Relaxed point defects in HfTiO4 (P21212)

Each is one defect in a periodic cell, named by the atoms that it adds and removes. Nearby atoms may have rearranged, and its site needn't be the most stable one. Unless it was free, the lattice is the bulk crystal's, which may come from another functional.

One interstitial Cl atom (ClHf16O64Ti16, charge +4, atomic moments summing to 0.9 μB), loosely relaxed in r2SCAN:
97
Lattice="-9.4136 0 5.6351 -9.4136 0 -5.6351 0 -10.1652 5.6351" pbc="T T T"
O -8.309 -1.031 -3.55
Ti -9.595 -2.752 -3.27
Cl -7.937 -0.055 -2.416
O -8.19 -3.417 -2.12
O -10.658 -1.683 -2.129
O -5.822 -1.714 -2.07
Ti -5.016 -0.008 -2.144
O -8.241 -0.766 -1.037
O -8.15 -5.894 -0.869
O -10.749 -4.267 -0.89
O -6.066 -4.246 -0.845
O -12.784 -0.832 -0.82
O -3.563 -0.73 -0.831
Hf -7.007 -2.568 -0.489
Hf -11.753 -2.538 -0.486
Hf -9.517 -10.153 0.373
Hf -14.162 -5.101 0.384
Hf -4.704 -5.062 0.392
Hf -9.444 -5.048 0.425
O -10.499 -6.786 0.742
O -5.776 -6.769 0.8
O -13.096 -3.383 0.791
O -8.407 -3.301 0.766
O -3.734 -3.336 0.811
O -15.16 -1.702 0.792
O -10.497 -1.666 0.821
O -1.091 -1.711 0.807
O -8.398 -8.513 0.873
O -5.809 -1.709 0.85
O -8.351 -5.965 2.039
O -3.609 -5.947 2.024
O -1.176 -4.267 2.027
O -10.533 -4.152 2.05
O -10.515 -9.298 2.086
O -5.698 -9.225 2.071
O -13.043 -5.923 2.072
O -15.266 -4.203 2.05
O -5.849 -4.216 2.077
O -8.338 -0.874 2.064
O -3.583 -0.955 2.187
O -13.115 -0.801 2.184
Ti -9.538 -7.548 2.299
Ti -4.705 -7.507 2.267
Ti -14.159 -2.705 2.264
Ti -9.37 -2.566 2.357
Ti -4.797 -2.632 2.438
Ti -14.109 -7.505 2.459
Ti -16.551 -5.086 3.244
Ti -7.075 -5.149 3.212
Ti -11.788 -5.019 3.202
Ti -11.614 -0.036 3.2
Ti -11.75 -10.15 3.271
Ti -2.417 -5.107 3.259
O -3.606 -8.603 3.513
O -12.883 -8.52 3.525
O -5.968 -6.751 3.516
O -10.709 -6.66 3.478
O -1.318 -6.749 3.493
O -3.496 -3.465 3.537
O -12.899 -3.401 3.507
O -8.203 -3.445 3.508
O -10.692 -1.615 3.537
O -5.995 -1.636 3.535
O -15.413 -6.694 3.558
O -8.404 -8.24 3.7
O -3.45 -5.935 4.742
O -15.509 -9.316 4.816
O -10.744 -9.342 4.797
O -1.38 -9.335 4.751
O -12.836 -5.892 4.752
O -8.061 -5.919 4.797
O -10.799 -4.2 4.782
O -6.049 -4.247 4.768
O -8.146 -0.828 4.814
O -5.918 -9.371 4.926
Hf -11.775 -7.587 5.128
Hf -2.445 -7.633 5.149
Hf -16.551 -7.618 5.195
Hf -7.033 -7.634 5.218
Hf -11.861 -2.507 5.164
Hf -7.087 -2.543 5.167
Hf -14.136 -10.134 5.989
Hf -9.445 -5.081 5.965
Hf -9.526 -10.074 6.203
O -13.083 -8.417 6.393
O -10.422 -6.805 6.402
O -8.45 -3.353 6.44
Hf -4.694 -10.159 6.458
O -8.339 -8.456 6.498
O -3.672 -8.409 6.509
O -5.752 -6.784 6.49
O -10.557 -9.209 7.707
O -8.342 -5.932 7.694
O -5.859 -9.213 7.828
Ti -9.391 -7.506 8.024
Ti -7.131 -10.145 8.898
O -8.245 -8.497 9.197

One interstitial S atom (Hf16O64STi16, charge -2), loosely relaxed in r2SCAN:
97
Lattice="-9.4136 0 5.6351 -9.4136 0 -5.6351 0 -10.1652 5.6351" pbc="T T T"
Hf -9.429 -0.009 -5.18
O -8.639 -0.81 -3.334
Ti -9.479 -2.486 -3.192
Ti -11.752 -0.033 -2.393
O -8.18 -3.386 -2.11
O -10.793 -1.68 -2.023
O -5.823 -1.59 -1.845
O -8.147 -5.881 -0.842
O -6.082 -4.274 -0.79
O -10.812 -4.18 -0.757
O -8.103 -0.791 -0.795
O -3.372 -0.76 -0.809
O -12.788 -0.722 -0.809
Hf -7.036 -2.51 -0.474
Hf -12.012 -2.549 -0.3
O -14.187 -2.757 0.213
Hf -9.438 -5.028 0.446
Hf -4.688 -5.035 0.432
Hf -4.772 -0.004 0.427
Hf -14.129 -5.001 0.517
O -8.377 -8.478 0.809
O -10.46 -6.761 0.785
O -5.742 -6.73 0.801
O -8.389 -3.32 0.824
O -10.51 -1.712 0.822
O -3.685 -3.307 0.869
O -5.79 -1.702 0.899
O -1.089 -1.699 0.86
O -12.605 -3.781 1.403
S -15.773 -1.221 1.363
O -8.303 -5.992 2.034
O -12.955 -0.888 2.02
O -10.592 -9.224 2.08
O -13.079 -6.072 2.117
O -3.596 -5.848 2.107
O -5.826 -4.164 2.101
O -1.145 -4.183 2.11
O -3.634 -0.861 2.103
O -8.337 -0.847 2.098
O -5.716 -9.058 2.178
O -15.236 -4.194 2.16
O -10.347 -4.2 2.193
Ti -14.062 -2.537 2.286
Ti -14.172 -7.653 2.393
Ti -9.45 -7.594 2.396
Ti -4.696 -7.54 2.436
Ti -9.408 -2.537 2.388
Ti -4.718 -2.497 2.4
Ti -11.926 -4.875 3.072
Ti -16.506 -5.074 3.24
Ti -7.073 -5.09 3.177
Ti -7.047 -10.148 3.26
Ti -2.369 -5.019 3.263
O -12.927 -8.499 3.542
O -8.174 -8.483 3.502
O -3.426 -8.474 3.531
O -15.431 -6.725 3.517
O -10.687 -6.691 3.451
O -5.991 -6.711 3.52
O -1.269 -6.696 3.532
O -8.126 -3.399 3.519
O -10.684 -1.634 3.535
O -3.504 -3.4 3.576
O -5.957 -1.613 3.551
O -12.991 -3.385 3.723
O -15.438 -9.267 4.813
O -10.723 -9.285 4.791
O -6.062 -9.277 4.819
O -1.318 -9.309 4.824
O -8.227 -5.931 4.757
O -3.433 -5.878 4.843
O -12.834 -5.84 4.752
O -6.155 -4.466 4.783
O -10.776 -4.214 4.792
O -8.136 -0.843 4.786
Hf -11.737 -7.517 5.051
Hf -6.955 -2.634 5.093
Hf -16.5 -7.574 5.199
Hf -7.111 -7.563 5.182
Hf -2.396 -7.597 5.194
Hf -11.794 -2.512 5.198
Hf -9.462 -10.163 6.081
Hf -14.021 -9.95 6.065
Hf -9.446 -5.012 6.056
O -3.731 -8.455 6.434
O -8.42 -8.43 6.443
O -13.028 -8.292 6.441
O -10.471 -6.764 6.436
O -5.779 -6.742 6.436
O -8.395 -3.327 6.413
O -10.533 -9.255 7.749
O -5.867 -9.284 7.724
O -8.34 -5.94 7.719
Ti -9.454 -7.573 8.003
Ti -11.751 -10.143 8.894
Ti -7.139 -10.137 8.903
O -8.198 -8.484 9.162

One interstitial S atom (Hf16O64STi16), loosely relaxed in r2SCAN:
97
Lattice="-9.4136 0 5.6351 -9.4136 0 -5.6351 0 -10.1652 5.6351" pbc="T T T"
Hf -9.311 -0.032 -5.047
O -8.295 -0.903 -3.457
Ti -9.413 -2.572 -3.18
Ti -11.742 -0.007 -2.384
O -8.166 -3.429 -2.054
O -10.655 -1.653 -2.071
O -5.961 -1.644 -2.066
O -8.089 -5.915 -0.803
O -10.739 -4.257 -0.807
O -6.025 -4.229 -0.795
O -12.797 -0.809 -0.791
O -8.103 -0.816 -0.773
O -3.419 -0.834 -0.822
Hf -11.79 -2.549 -0.432
Hf -7.075 -2.517 -0.406
Hf -14.112 -5.103 0.521
Hf -9.422 -5.081 0.47
Hf -4.689 -5.071 0.469
Hf -14.129 -0.006 0.481
Hf -9.464 -0.016 0.486
O -10.406 -6.839 0.799
O -3.656 -3.361 0.837
O -10.442 -1.761 0.833
O -5.734 -1.71 0.848
O -1.011 -1.706 0.848
O -5.753 -6.768 0.864
O -13.09 -3.376 0.852
O -8.369 -3.379 0.861
O -15.143 -1.728 0.859
O -8.247 -8.473 1.065
O -10.5 -9.28 2.131
O -12.986 -5.973 2.118
O -8.309 -5.967 2.125
O -3.63 -5.956 2.118
O -15.236 -4.183 2.13
O -10.512 -4.203 2.117
O -5.808 -4.189 2.117
O -1.111 -4.166 2.102
O -13.045 -0.913 2.107
O -8.302 -0.884 2.128
O -3.561 -0.903 2.112
O -5.792 -9.289 2.165
Ti -14.147 -7.67 2.436
Ti -4.709 -7.618 2.422
Ti -9.425 -2.573 2.434
Ti -14.127 -2.545 2.444
Ti -4.683 -2.533 2.409
Ti -9.368 -7.629 2.45
Ti -7.042 -5.082 3.236
Ti -2.359 -5.071 3.231
Ti -11.822 -0.009 3.189
Ti -7.043 -10.154 3.302
Ti -16.407 -5.078 3.308
Ti -11.772 -5.1 3.253
Ti -7.062 -0.064 3.295
O -1.346 -6.654 3.492
O -10.665 -1.641 3.525
O -12.859 -8.513 3.556
O -8.184 -8.517 3.632
O -3.472 -8.502 3.552
O -5.968 -6.761 3.558
O -10.667 -6.717 3.55
O -15.241 -6.632 3.624
O -8.153 -3.454 3.563
O -12.886 -3.424 3.555
O -3.474 -3.397 3.556
O -5.93 -1.663 3.562
O -10.722 -9.334 4.801
O -12.772 -5.886 4.841
O -8.104 -5.905 4.83
O -3.417 -5.886 4.836
O -5.996 -4.331 4.823
O -10.725 -4.203 4.798
O -15.494 -9.358 4.897
O -1.393 -9.401 4.881
O -6.034 -9.337 4.869
O -8.04 -0.955 4.92
Hf -11.783 -7.639 5.175
Hf -7.07 -7.612 5.209
Hf -2.383 -7.576 5.185
Hf -6.995 -2.609 5.227
Hf -11.759 -2.497 5.201
Hf -16.47 -7.608 5.271
Hf -9.409 -4.999 6.043
Hf -4.69 -10.159 6.121
O -10.472 -6.725 6.44
O -13.13 -8.421 6.451
O -8.451 -8.428 6.458
O -3.668 -8.418 6.467
O -5.774 -6.808 6.531
O -8.351 -3.357 6.503
O -10.727 -9.333 7.603
O -8.327 -5.891 7.739
O -5.699 -9.333 7.793
Ti -9.411 -7.432 7.884
O -7.636 -8.253 8.89
S -9.104 -8.814 9.66

One interstitial S atom (Hf16O64STi16, charge +2), loosely relaxed in r2SCAN:
97
Lattice="-9.4136 0 5.6351 -9.4136 0 -5.6351 0 -10.1652 5.6351" pbc="T T T"
Hf -9.465 -0.079 -5.187
O -8.416 -1.039 -3.505
Ti -9.44 -2.613 -3.234
Ti -11.761 -0.033 -2.414
Ti -7.057 -0.354 -2.292
O -8.172 -3.45 -2.085
O -5.941 -1.777 -2.064
O -10.686 -1.666 -2.109
O -8.102 -5.856 -0.858
O -6.012 -4.274 -0.853
O -3.432 -0.822 -0.852
O -10.711 -4.24 -0.848
O -8.117 -0.903 -0.826
O -12.779 -0.826 -0.847
Hf -11.735 -2.534 -0.467
Hf -7.036 -2.628 -0.365
Hf -14.118 -5.103 0.411
Hf -9.394 -5.055 0.438
Hf -4.661 -5.037 0.398
Hf -14.027 -0.003 0.413
Hf -4.713 -0.009 0.468
O -8.707 -8.311 0.572
O -5.63 -6.755 0.782
O -13.096 -3.36 0.793
O -3.675 -3.321 0.826
O -10.445 -1.722 0.83
O -1.096 -1.745 0.827
O -10.599 -6.671 0.862
O -8.388 -3.373 0.867
O -5.756 -1.713 0.851
O -15.182 -1.638 0.861
S -7.085 -8.828 1.722
O -8.326 -5.972 2.047
O -3.509 -5.9 2.047
O -15.227 -4.173 2.049
O -10.522 -9.253 2.098
O -13.032 -5.952 2.09
O -10.531 -4.161 2.096
O -5.816 -4.184 2.074
O -1.106 -4.249 2.06
O -13.007 -0.902 2.081
O -8.29 -0.88 2.115
O -3.6 -0.877 2.109
O -5.613 -9.236 2.34
Ti -9.643 -7.52 2.251
Ti -14.062 -2.566 2.315
Ti -14.104 -7.649 2.401
Ti -4.514 -7.429 2.404
Ti -9.443 -2.562 2.429
Ti -4.711 -2.557 2.423
O -7.934 -8.441 3.113
Ti -11.813 -5.058 3.219
Ti -7.074 -5.074 3.21
Ti -16.485 -5.033 3.17
Ti -7.077 -0.005 3.24
Ti -2.275 -5.051 3.259
O -12.867 -8.518 3.536
O -3.399 -8.477 3.509
O -15.365 -6.715 3.504
O -10.671 -6.717 3.531
O -5.891 -6.702 3.504
O -1.2 -6.736 3.537
O -12.89 -3.438 3.512
O -8.168 -3.439 3.543
O -3.447 -3.44 3.533
O -10.668 -1.638 3.53
O -5.938 -1.647 3.562
O -8.097 -5.961 4.741
O -6.103 -9.422 4.833
O -1.358 -9.401 4.806
O -10.682 -9.336 4.792
O -12.779 -5.906 4.78
O -3.392 -5.934 4.768
O -6.032 -4.257 4.797
O -10.741 -4.242 4.784
O -8.096 -0.817 4.826
O -15.447 -9.319 4.905
Hf -2.36 -7.652 5.135
Hf -16.432 -7.528 5.089
Hf -11.75 -7.632 5.171
Hf -6.975 -7.613 5.151
Hf -11.793 -2.531 5.164
Hf -7.049 -2.542 5.198
Hf -9.407 -5.091 6.01
Hf -9.416 -10.158 6.13
O -8.361 -8.439 6.354
O -3.677 -8.436 6.443
O -10.428 -6.807 6.435
O -5.742 -6.804 6.432
O -8.384 -3.39 6.445
O -13.044 -8.446 6.473
O -10.493 -9.276 7.731
O -8.288 -5.966 7.694
O -5.79 -9.268 7.773
Ti -9.38 -7.588 7.997
Ti -11.744 -10.161 8.864
O -8.119 -8.49 9.11

One interstitial S atom (Hf16O64STi16, charge +4), loosely relaxed in r2SCAN:
97
Lattice="-9.4136 0 5.6351 -9.4136 0 -5.6351 0 -10.1652 5.6351" pbc="T T T"
Hf -9.418 -0.023 -5.241
O -8.292 -0.855 -3.545
Ti -9.393 -2.492 -3.226
Ti -6.914 -0.187 -2.37
Ti -11.874 -0.072 -2.34
O -8.177 -3.416 -2.077
O -10.675 -1.645 -2.085
O -5.911 -1.686 -2.049
O -8.073 -0.803 -0.851
O -8.097 -5.901 -0.811
O -10.744 -4.271 -0.841
O -6.04 -4.245 -0.833
O -12.805 -0.824 -0.809
O -3.385 -0.832 -0.816
Hf -11.775 -2.549 -0.486
Hf -7.084 -2.565 -0.397
Hf -9.439 -5.063 0.379
Hf -4.715 -5.069 0.405
Hf -9.439 -0.027 0.446
Hf -4.725 -0.002 0.434
Hf -14.046 -5.085 0.529
Hf -14.158 -0.015 0.464
O -8.566 -8.377 0.721
O -5.619 -6.844 0.679
O -10.563 -6.74 0.831
O -10.445 -1.767 0.825
O -5.753 -1.719 0.843
O -1.019 -1.725 0.842
O -13.041 -3.356 0.86
O -8.365 -3.441 0.871
O -3.675 -3.368 0.853
O -15.139 -1.711 0.887
O -10.656 -9.342 2.022
O -5.742 -9.325 2.139
O -13.001 -5.97 2.123
O -3.572 -5.996 2.071
O -15.208 -4.174 2.108
O -10.455 -4.24 2.121
O -5.808 -4.215 2.12
O -1.102 -4.183 2.111
O -12.992 -0.921 2.103
O -8.308 -0.937 2.069
O -3.632 -0.895 2.104
Ti -9.874 -7.746 2.232
Ti -4.408 -7.661 2.225
O -8.148 -6.133 2.193
S -7.216 -7.409 2.321
Ti -14.101 -7.645 2.414
Ti -14.028 -2.552 2.386
Ti -4.716 -2.553 2.394
Ti -9.477 -2.548 2.358
Ti -16.482 -5.033 3.215
Ti -2.33 -5.048 3.219
Ti -11.713 -0.065 3.245
Ti -7.044 -0.064 3.181
O -8.098 -8.246 3.336
O -6.136 -6.846 3.333
Ti -11.783 -5.036 3.276
Ti -7.036 -4.783 3.43
O -12.875 -8.532 3.545
O -3.442 -8.537 3.513
O -15.379 -6.732 3.5
O -10.682 -6.726 3.526
O -1.258 -6.721 3.54
O -3.459 -3.437 3.545
O -10.651 -1.673 3.547
O -12.853 -3.436 3.563
O -8.167 -3.382 3.602
O -5.957 -1.671 3.556
O -10.663 -9.314 4.742
O -15.446 -9.38 4.807
O -6.079 -9.295 4.804
O -1.335 -9.349 4.781
O -12.774 -5.9 4.804
O -3.455 -5.923 4.769
O -10.718 -4.258 4.826
O -5.99 -4.212 4.849
O -8.095 -0.821 4.783
O -8.022 -5.884 4.851
Hf -16.474 -7.642 5.029
Hf -11.705 -7.606 5.142
Hf -2.421 -7.644 5.107
Hf -11.767 -2.545 5.233
Hf -7.065 -2.458 5.283
Hf -7.071 -7.613 5.384
Hf -9.402 -5.073 6.12
O -12.984 -8.514 6.448
O -3.696 -8.439 6.446
O -8.416 -8.483 6.461
O -10.433 -6.806 6.463
O -5.714 -6.77 6.47
O -8.361 -3.361 6.5
O -10.523 -9.301 7.724
O -5.827 -9.262 7.714
O -8.296 -5.995 7.739
Ti -9.443 -7.626 8.049
O -8.163 -8.543 9.128

One interstitial S atom (Hf16O64STi16, charge +6), loosely relaxed in r2SCAN:
97
Lattice="-9.4136 0 5.6351 -9.4136 0 -5.6351 0 -10.1652 5.6351" pbc="T T T"
Hf -9.357 -0.032 -5.167
O -8.294 -0.871 -3.52
Ti -9.413 -2.535 -3.228
Ti -11.808 -0.035 -2.388
Ti -7.042 -0.221 -2.25
O -8.177 -3.398 -2.064
O -10.668 -1.633 -2.099
O -5.941 -1.666 -2.032
O -8.115 -5.902 -0.893
O -10.741 -4.284 -0.833
O -6.059 -4.267 -0.825
O -12.796 -0.804 -0.834
O -8.108 -0.822 -0.824
O -3.359 -0.824 -0.805
Hf -11.767 -2.542 -0.494
Hf -7.069 -2.591 -0.356
Hf -9.406 -5.094 0.371
Hf -4.721 -0.005 0.445
Hf -14.051 -5.081 0.491
Hf -4.762 -5.053 0.468
Hf -9.486 -0.013 0.491
O -3.721 -3.409 0.815
O -13.079 -3.307 0.836
O -10.456 -1.783 0.836
O -0.986 -1.677 0.814
O -8.059 -8.301 0.924
O -6.063 -6.949 0.925
O -10.401 -6.825 0.864
O -8.359 -3.47 0.893
O -5.752 -1.713 0.867
O -15.174 -1.618 0.893
O -10.507 -9.265 2.072
O -6.049 -8.972 2.101
S -7.06 -7.627 2.067
O -8.071 -6.281 2.102
O -12.971 -5.966 2.088
O -3.614 -5.989 2.072
O -10.47 -4.276 2.123
O -5.826 -4.214 2.115
O -1.114 -4.168 2.097
O -15.215 -4.123 2.066
O -8.317 -0.962 2.066
O -3.593 -0.917 2.096
O -13.063 -0.811 2.121
Ti -14.047 -7.645 2.355
Ti -9.765 -7.627 2.441
Ti -4.357 -7.628 2.442
Ti -9.48 -2.589 2.362
Ti -4.707 -2.551 2.408
Ti -14.056 -2.499 2.363
Ti -2.313 -5.052 3.246
Ti -16.504 -4.966 3.15
Ti -7.03 -0.12 3.154
O -8.011 -8.33 3.26
O -6.111 -6.918 3.258
Ti -11.838 -4.987 3.285
Ti -11.699 -0.102 3.283
O -15.308 -6.657 3.447
Ti -7.077 -4.864 3.387
O -12.865 -8.522 3.541
O -1.257 -6.73 3.543
O -3.452 -3.455 3.537
O -12.868 -3.396 3.549
O -10.667 -1.691 3.548
O -3.405 -8.567 3.612
O -10.715 -6.687 3.612
O -8.179 -3.421 3.602
O -5.943 -1.69 3.571
O -15.419 -9.351 4.744
Hf -16.472 -7.628 4.717
O -10.695 -9.294 4.769
O -6.054 -9.328 4.795
O -1.246 -9.334 4.839
O -3.425 -5.958 4.767
O -12.876 -5.918 4.838
O -8.069 -5.925 4.794
O -10.762 -4.263 4.831
O -6.013 -4.264 4.813
O -8.065 -0.821 4.809
Hf -11.788 -7.608 5.19
Hf -2.336 -7.646 5.19
Hf -11.768 -2.543 5.249
Hf -7.057 -7.625 5.302
Hf -7.053 -2.494 5.28
Hf -14.128 -10.157 6.006
Hf -9.399 -5.079 6.081
O -8.426 -8.472 6.412
O -5.695 -6.78 6.412
O -3.648 -8.465 6.473
O -13.134 -8.426 6.5
O -10.473 -6.788 6.472
O -8.368 -3.373 6.502
O -10.563 -9.287 7.721
O -5.824 -9.265 7.707
O -8.299 -5.988 7.707
Ti -9.491 -7.608 7.992
O -8.228 -8.596 9.082

One interstitial S atom (Hf16O64STi16, charge -1, atomic moments summing to 0.9 μB), loosely relaxed in r2SCAN:
97
Lattice="-9.4136 0 5.6351 -9.4136 0 -5.6351 0 -10.1652 5.6351" pbc="T T T"
O -8.473 -0.832 -3.424
Ti -9.505 -2.572 -3.219
Ti -11.746 -0.03 -2.399
O -8.16 -3.381 -2.128
O -10.73 -1.669 -2.069
O -5.791 -1.549 -1.772
O -8.131 -5.877 -0.842
O -6.057 -4.265 -0.813
O -10.803 -4.168 -0.774
O -8.094 -0.783 -0.789
O -3.339 -0.765 -0.788
O -12.707 -0.646 -0.817
Hf -7.042 -2.521 -0.46
Hf -11.992 -2.509 -0.329
O -14.322 -2.179 0.282
Hf -9.433 -10.143 0.434
Hf -9.45 -5.039 0.434
Hf -4.681 -5.04 0.435
Hf -4.746 -0.036 0.436
Hf -14.147 -5.096 0.501
O -8.374 -8.456 0.806
O -10.466 -6.769 0.802
O -5.733 -6.739 0.803
O -8.411 -3.327 0.817
O -10.518 -1.697 0.818
O -3.677 -3.312 0.86
O -5.793 -1.715 0.913
O -1.071 -1.679 0.855
O -12.768 -3.698 1.197
S -15.995 -1.344 1.477
O -8.303 -5.97 2.048
O -10.536 -9.239 2.08
O -13.06 -6.065 2.117
O -3.583 -5.873 2.1
O -15.237 -4.187 2.106
O -5.823 -4.176 2.1
O -1.145 -4.179 2.111
O -13.014 -0.873 2.108
O -8.342 -0.859 2.092
O -3.63 -0.874 2.112
O -5.733 -9.097 2.175
O -10.431 -4.193 2.154
Ti -14.087 -2.52 2.324
Ti -14.155 -7.685 2.408
Ti -9.455 -7.6 2.409
Ti -4.682 -7.581 2.393
Ti -9.422 -2.542 2.378
Ti -4.735 -2.507 2.404
Ti -11.904 -4.941 3.112
Ti -16.485 -5.08 3.233
Ti -7.049 -5.127 3.177
Ti -2.391 -5.042 3.292
Ti -6.994 -10.102 3.369
O -12.892 -8.495 3.515
O -8.156 -8.468 3.528
O -3.427 -8.475 3.524
O -15.411 -6.727 3.517
O -10.68 -6.696 3.48
O -5.968 -6.704 3.525
O -1.264 -6.681 3.544
O -8.152 -3.413 3.506
O -10.681 -1.636 3.528
O -5.984 -1.617 3.52
O -3.529 -3.396 3.621
O -12.944 -3.402 3.658
O -15.457 -9.31 4.828
O -10.672 -9.261 4.766
O -1.307 -9.297 4.802
O -12.824 -5.865 4.768
O -8.166 -5.888 4.769
O -3.424 -5.903 4.825
O -6.064 -4.357 4.807
O -10.774 -4.233 4.79
O -8.157 -0.831 4.758
O -6.027 -9.245 4.853
Hf -11.768 -7.575 5.099
Hf -7.032 -2.608 5.05
Hf -16.487 -7.58 5.195
Hf -7.121 -7.563 5.193
Hf -2.389 -7.615 5.199
Hf -11.773 -2.519 5.193
Hf -9.458 -5.048 6.044
Hf -9.462 -10.152 6.087
Hf -14.127 -10.115 6.105
O -3.715 -8.471 6.442
O -13.074 -8.399 6.42
O -10.479 -6.784 6.447
O -8.446 -3.344 6.391
O -8.409 -8.427 6.459
O -5.771 -6.782 6.455
O -10.535 -9.252 7.744
O -5.849 -9.29 7.733
O -8.335 -5.941 7.717
Ti -9.447 -7.568 8.016
Ti -11.746 -10.142 8.892
Ti -7.142 -10.131 8.88
O -8.191 -8.478 9.16

One interstitial S atom (Hf16O64STi16, charge +1, atomic moments summing to 0.8 μB), loosely relaxed in r2SCAN:
97
Lattice="-9.4136 0 5.6351 -9.4136 0 -5.6351 0 -10.1652 5.6351" pbc="T T T"
Hf -9.319 -0.06 -5.046
O -8.283 -0.909 -3.474
Ti -9.42 -2.58 -3.171
Ti -11.723 -0.012 -2.371
O -10.647 -1.654 -2.067
O -5.959 -1.652 -2.068
O -8.173 -3.449 -2.042
O -8.094 -5.968 -0.8
O -6.034 -4.254 -0.792
O -10.733 -4.248 -0.794
O -3.458 -0.872 -0.849
O -12.781 -0.807 -0.79
O -8.092 -0.817 -0.78
Hf -11.773 -2.541 -0.401
Hf -7.06 -2.519 -0.406
Hf -14.145 -5.081 0.513
Hf -9.401 -5.077 0.466
Hf -4.671 -5.061 0.464
Hf -14.111 -0.007 0.484
Hf -9.415 -0.001 0.493
O -10.424 -6.82 0.809
O -3.638 -3.353 0.837
O -1.01 -1.73 0.846
O -8.274 -8.453 0.936
O -5.714 -6.759 0.866
O -13.093 -3.371 0.862
O -8.363 -3.369 0.863
O -15.14 -1.726 0.865
O -10.429 -1.73 0.853
O -5.743 -1.688 0.865
O -10.481 -9.284 2.14
O -5.798 -9.274 2.138
O -13.001 -5.979 2.113
O -8.301 -5.962 2.119
O -3.62 -5.945 2.117
O -15.25 -4.188 2.145
O -10.508 -4.19 2.117
O -5.791 -4.179 2.113
O -1.108 -4.165 2.105
O -13.028 -0.913 2.112
O -3.555 -0.887 2.105
O -8.28 -0.868 2.154
Ti -14.114 -7.632 2.421
Ti -9.384 -7.616 2.431
Ti -4.697 -7.602 2.43
Ti -14.14 -2.561 2.442
Ti -4.616 -2.556 2.375
Ti -9.412 -2.55 2.427
Ti -11.766 -5.085 3.239
Ti -7.042 -5.062 3.231
Ti -2.365 -5.047 3.238
Ti -6.876 -0.172 3.241
Ti -11.862 -0.016 3.224
Ti -7.031 -10.153 3.286
Ti -16.453 -5.083 3.312
O -12.853 -8.511 3.539
O -10.656 -6.724 3.538
O -5.96 -6.739 3.547
O -1.362 -6.625 3.507
O -10.656 -1.622 3.548
O -8.162 -8.512 3.569
O -3.479 -8.499 3.558
O -15.324 -6.702 3.587
O -12.879 -3.44 3.553
O -8.15 -3.426 3.564
O -3.455 -3.38 3.566
O -5.87 -1.707 3.585
O -15.408 -9.348 4.836
O -10.714 -9.335 4.831
O -12.787 -5.896 4.819
O -8.106 -5.895 4.822
O -3.447 -5.857 4.829
O -6.016 -4.299 4.825
O -10.729 -4.225 4.795
O -6.029 -9.333 4.852
O -7.983 -0.877 4.877
O -1.528 -9.408 4.97
Hf -11.786 -7.64 5.162
Hf -7.07 -7.603 5.19
Hf -2.42 -7.533 5.203
Hf -7.022 -2.592 5.249
Hf -11.739 -2.505 5.175
Hf -16.371 -7.611 5.272
Hf -9.409 -5.016 6.047
Hf -4.686 -10.157 6.101
O -8.443 -8.399 6.447
O -10.491 -6.728 6.449
O -13.094 -8.433 6.468
O -3.695 -8.407 6.473
O -5.778 -6.799 6.512
O -8.359 -3.366 6.511
O -10.642 -9.315 7.694
O -5.735 -9.312 7.775
O -8.345 -5.92 7.754
Ti -9.466 -7.442 7.898
O -7.858 -8.441 8.978
S -9.298 -8.848 9.737

One interstitial S atom (Hf16O64STi16, charge +3, atomic moments summing to 0.8 μB), loosely relaxed in r2SCAN:
97
Lattice="-9.4136 0 5.6351 -9.4136 0 -5.6351 0 -10.1652 5.6351" pbc="T T T"
Hf -9.436 -0.044 -5.237
O -8.304 -0.9 -3.559
Ti -9.416 -2.522 -3.215
Ti -7.055 -0.064 -2.359
Ti -11.878 -0.066 -2.328
O -8.18 -3.442 -2.085
O -10.687 -1.653 -2.085
O -5.944 -1.649 -2.057
O -8.087 -5.92 -0.824
O -10.753 -4.262 -0.838
O -6.024 -4.27 -0.836
O -8.095 -0.867 -0.822
O -12.84 -0.837 -0.806
O -3.374 -0.845 -0.823
Hf -11.798 -2.553 -0.46
Hf -7.054 -2.567 -0.426
Hf -9.441 -5.071 0.375
Hf -4.688 -5.051 0.415
Hf -9.431 -0.007 0.422
Hf -4.708 -0.008 0.415
Hf -14.066 -5.099 0.542
Hf -14.16 -0.005 0.489
O -5.579 -6.854 0.626
O -8.516 -8.441 0.699
O -8.391 -3.394 0.834
O -3.651 -3.356 0.843
O -1.028 -1.755 0.835
O -10.469 -1.727 0.828
O -5.741 -1.718 0.84
O -10.436 -6.782 0.896
O -13.07 -3.352 0.864
O -15.144 -1.696 0.904
O -8.031 -5.818 2.036
O -10.615 -9.369 2.057
O -5.816 -9.238 2.118
S -7.228 -7.162 2.148
O -12.995 -5.988 2.108
O -3.584 -5.994 2.09
O -15.217 -4.18 2.117
O -10.464 -4.222 2.104
O -5.778 -4.182 2.117
O -1.106 -4.206 2.104
O -13.014 -0.894 2.124
O -8.313 -0.92 2.065
O -3.627 -0.89 2.107
Ti -4.416 -7.686 2.28
Ti -9.472 -2.527 2.321
Ti -9.667 -7.874 2.412
Ti -14.12 -7.671 2.369
Ti -14.083 -2.527 2.443
Ti -4.702 -2.536 2.395
Ti -16.486 -5.058 3.212
Ti -11.761 -5.066 3.242
Ti -2.339 -5.056 3.234
Ti -7.037 -0.079 3.175
Ti -11.716 -0.049 3.248
O -6.15 -6.773 3.253
Ti -7.018 -4.704 3.447
O -12.893 -8.525 3.541
O -15.385 -6.752 3.462
O -10.649 -6.76 3.533
O -12.848 -3.452 3.544
O -3.458 -3.439 3.543
O -10.646 -1.656 3.537
O -3.43 -8.513 3.554
O -1.245 -6.723 3.561
O -8.17 -3.331 3.6
O -5.96 -1.676 3.557
O -8.285 -8.652 3.655
O -15.429 -9.397 4.791
O -10.745 -9.343 4.784
O -6.038 -9.305 4.807
O -1.34 -9.343 4.796
O -12.768 -5.891 4.796
O -8.045 -5.88 4.777
O -3.424 -5.921 4.804
O -10.706 -4.276 4.804
O -8.097 -0.814 4.782
O -5.984 -4.175 4.879
Hf -16.477 -7.678 4.997
Hf -11.732 -7.606 5.139
Hf -2.34 -7.607 5.203
Hf -11.753 -2.561 5.194
Hf -7.132 -7.658 5.274
Hf -7.076 -2.437 5.315
Hf -9.396 -5.089 6.102
O -5.734 -6.802 6.395
O -12.984 -8.514 6.479
O -8.401 -8.48 6.493
O -3.67 -8.457 6.453
O -10.437 -6.817 6.456
O -8.368 -3.38 6.492
O -10.52 -9.292 7.734
O -5.817 -9.286 7.71
O -8.304 -5.996 7.725
Ti -9.444 -7.629 8.048
O -8.162 -8.553 9.117
